Relaxed structures: Pnma Sb2Se3(100) on I-42d ZnSnAs2(110)

2 cells of Sb2Se3(100) on 2 of ZnSnAs2(110), with [010] along [1-10]; the film is strained by +3.6% and +0.6% in the plane and −1.5% along its normal. The learned potential PET-MAD placed the film on the substrate, for up to three pairs of terminations. DFT then relaxed up to 6 Å on each side of the interface, with the rest of the substrate held and the rest of the film rigid, and the same atoms of each slab alone.

The strained slab of Pnma Sb2Se3(100) alone (32 Sb and 48 Se atoms), relaxed in r2SCAN+rVV10:
80
Lattice="4.7749 6.7572 0 -9.5624 6.7572 0 0 0 35.84" pbc="T T F"
Se -3.511 7.258 6.584
Se -1.126 10.635 6.585
Se -2.272 3.844 7.39
Sb -6.087 6.537 7.383
Se 0.118 7.221 7.394
Sb -3.692 9.91 7.377
Se -6.566 9.403 8.44
Se -4.172 12.787 8.441
Sb -2.035 6.206 8.635
Sb 0.354 9.585 8.636
Sb -0.02 2.255 9.397
Sb 2.36 5.638 9.397
Se -5.335 6.008 9.774
Se -2.949 9.387 9.773
Se 0.02 4.761 10.47
Se 2.406 8.139 10.47
Sb -5.711 8.748 10.785
Sb -3.323 12.124 10.787
Se -8.364 8.142 11.56
Se -5.976 11.522 11.558
Se -2.313 6.461 12.477
Se 0.074 9.839 12.477
Sb -2.053 3.762 13.239
Sb 0.334 7.14 13.239
Se -5.911 6.476 13.473
Se -3.523 9.855 13.473
Se 0.695 4.333 14.291
Se 3.083 7.712 14.291
Sb -3.63 7.388 14.6
Sb -1.243 10.767 14.6
Sb -8.125 8.055 15.298
Sb -5.737 11.433 15.298
Se -2.91 4.37 15.608
Se -0.523 7.749 15.608
Se -5.862 8.989 16.445
Se -3.475 12.368 16.445
Sb -0.16 4.92 16.669
Sb 2.227 8.298 16.669
Se 0.107 2.234 17.419
Se 2.495 5.613 17.419
Se -3.48 7.309 18.385
Se -1.093 10.688 18.385
Sb -6.133 6.616 19.15
Sb -3.745 9.995 19.15
Se -2.266 3.91 19.38
Se 0.122 7.288 19.38
Se -6.495 9.43 20.205
Se -4.108 12.809 20.205
Sb -2.159 6.371 20.504
Sb 0.228 9.749 20.504
Sb -0.051 2.327 21.21
Sb 2.337 5.706 21.21
Se -5.276 6.017 21.521
Se -2.888 9.396 21.521
Se 0.069 4.778 22.347
Se 2.456 8.157 22.347
Sb -5.651 8.819 22.577
Sb -3.263 12.197 22.577
Se -8.29 8.148 23.332
Se -5.903 11.527 23.332
Se -2.313 6.461 24.29
Se 0.074 9.839 24.29
Sb -2.065 3.707 25.082
Sb 0.322 7.086 25.082
Se -5.907 6.48 25.345
Se -3.52 9.858 25.345
Se 0.694 4.34 26.094
Se 3.082 7.719 26.094
Sb -3.569 7.348 26.433
Sb -1.181 10.726 26.433
Sb -7.949 7.922 27.239
Sb -5.561 11.301 27.239
Se -2.951 4.388 27.407
Se -0.563 7.767 27.407
Sb -0.068 4.871 28.481
Sb 2.319 8.249 28.481
Se -5.795 8.933 28.474
Se -3.408 12.312 28.474
Se 0.118 2.22 29.284
Se 2.506 5.599 29.284
